Relaxed structures from a DFT study of Co at the Σ5 (210)[001] symmetric tilt grain boundary in fcc Ir

They can include metastable forms and reference structures, such as a clean host or a free molecule. Learned potentials proposed many of the starting structures, and made any amorphous part.

A bicrystal and its third vector (CoIr149, net moment 2.6 μB), relaxed in r2SCAN:
150
Lattice="9.6125 4.2988 -0.005 0 8.5976 -0.01 0 -0.0309 26.5473" pbc="T T T"
Ir 0.001 0.467 1.178
Ir 1.923 4.768 1.178
Ir 5.766 4.767 1.173
Ir 3.845 9.064 1.163
Ir 7.692 9.066 1.173
Ir 0.001 3.009 1.843
Ir 3.844 3.009 1.838
Ir 1.923 7.307 1.847
Ir 5.768 7.308 1.838
Ir 7.69 11.607 1.838
Ir 1.923 1.288 2.747
Ir 7.691 5.589 2.746
Ir 5.767 9.888 2.746
Ir 0 5.587 2.756
Ir 3.845 5.587 2.751
Ir 1.923 3.846 3.64
Ir 0 8.146 3.647
Ir 3.846 8.146 3.642
Ir 7.689 8.148 3.643
Ir 5.769 3.849 3.653
Ir 3.845 2.149 4.45
Ir 0.001 2.149 4.454
Ir 1.923 6.445 4.463
Ir 5.769 6.447 4.45
Ir 7.689 10.746 4.45
Ir -0.001 4.724 5.333
Ir 3.846 4.724 5.328
Ir 7.691 4.725 5.323
Ir 1.923 9.025 5.314
Ir 5.767 9.023 5.323
Ir 1.923 3.01 6.234
Ir 5.765 3.01 6.235
Ir 0 7.304 6.235
Ir 3.846 7.304 6.23
Ir 7.693 7.309 6.225
Ir 0.003 1.304 7.007
Ir 1.923 5.6 7.018
Ir 5.773 5.604 7.009
Ir 3.843 9.902 6.992
Ir 7.685 9.903 7.009
Ir 0.005 3.883 7.923
Ir 3.841 3.883 7.918
Ir 7.693 3.885 7.913
Ir 1.923 8.184 7.913
Ir 5.765 8.184 7.903
Ir 1.923 2.17 8.802
Ir 3.847 6.455 8.789
Ir 7.694 6.462 8.776
Ir 5.764 10.76 8.776
Ir 9.611 10.754 8.789
Ir 0.001 0.467 9.587
Ir 1.923 4.76 9.622
Ir 5.771 4.758 9.584
Ir 3.844 9.065 9.572
Ir 7.687 9.057 9.584
Ir 0.016 3.017 10.522
Ir 3.83 3.017 10.517
Ir 1.923 7.304 10.494
Ir 5.775 7.326 10.471
Ir 7.683 11.625 10.471
Ir 1.923 1.295 11.381
Ir 3.855 5.592 11.384
Ir 7.692 5.598 11.389
Ir 5.766 9.897 11.389
Ir 9.603 9.891 11.384
Co 1.923 3.855 11.996
Ir 3.85 8.144 12.044
Ir 7.698 8.148 12.046
Ir 9.608 12.443 12.044
Ir 5.76 3.849 12.056
Ir 1.923 6.351 13.237
Ir 3.857 2.059 13.266
Ir 5.775 6.367 13.266
Ir 9.601 6.358 13.266
Ir 7.683 10.666 13.266
Ir 1.923 3.775 14.358
Ir 3.849 8.071 14.441
Ir 7.685 8.071 14.444
Ir 9.609 12.37 14.441
Ir 5.773 3.772 14.454
Ir 1.923 1.246 15.076
Ir 0.011 5.535 15.075
Ir 3.835 5.535 15.07
Ir 7.689 5.536 15.104
Ir 5.769 9.834 15.104
Ir 0.013 2.954 15.983
Ir 3.832 2.954 15.978
Ir 1.923 7.252 16.011
Ir 5.769 7.254 16.01
Ir 7.689 11.553 16.01
Ir 0.004 0.394 16.905
Ir 1.923 4.684 16.875
Ir 5.768 4.694 16.899
Ir 3.842 8.991 16.89
Ir 7.69 8.993 16.899
Ir 1.923 2.096 17.697
Ir 0 6.387 17.703
Ir 3.845 6.387 17.698
Ir 7.696 6.395 17.704
Ir 5.762 10.693 17.704
Ir 0.002 3.815 18.578
Ir 3.844 3.815 18.573
Ir 7.691 3.817 18.591
Ir 1.923 8.114 18.584
Ir 5.767 8.116 18.581
Ir 0.001 1.233 19.487
Ir 1.923 5.528 19.472
Ir 5.77 5.532 19.48
Ir 3.844 9.831 19.472
Ir 7.688 9.831 19.48
Ir 1.923 2.939 20.255
Ir 5.766 2.939 20.267
Ir -0.001 7.236 20.26
Ir 3.846 7.236 20.255
Ir 7.692 7.238 20.257
Ir 0 4.656 21.166
Ir 3.845 4.656 21.161
Ir 7.69 4.657 21.165
Ir 1.923 8.954 21.152
Ir 5.768 8.956 21.165
Ir 0.001 2.08 22.042
Ir 3.845 2.08 22.037
Ir 1.923 6.376 22.036
Ir 5.769 6.378 22.038
Ir 7.689 10.677 22.038
Ir 1.923 3.779 22.842
Ir 0 8.077 22.847
Ir 3.845 8.077 22.842
Ir 7.69 8.078 22.844
Ir 5.767 3.779 22.854
Ir 1.923 1.22 23.738
Ir 0 5.519 23.742
Ir 3.846 5.519 23.737
Ir 7.691 5.521 23.74
Ir 5.767 9.819 23.74
Ir 3.844 2.941 24.649
Ir 5.768 7.24 24.649
Ir 7.69 11.539 24.649
Ir 0.002 2.941 24.654
Ir 1.923 7.24 24.65
Ir 0.001 0.397 25.319
Ir 1.923 4.699 25.318
Ir 5.767 4.697 25.314
Ir 3.845 8.995 25.304
Ir 7.69 8.996 25.314
Ir 1.923 2.143 26.52
Ir 0.001 6.442 26.524
Ir 3.845 6.442 26.519
Ir 7.691 6.441 26.518
Ir 5.767 10.74 26.518
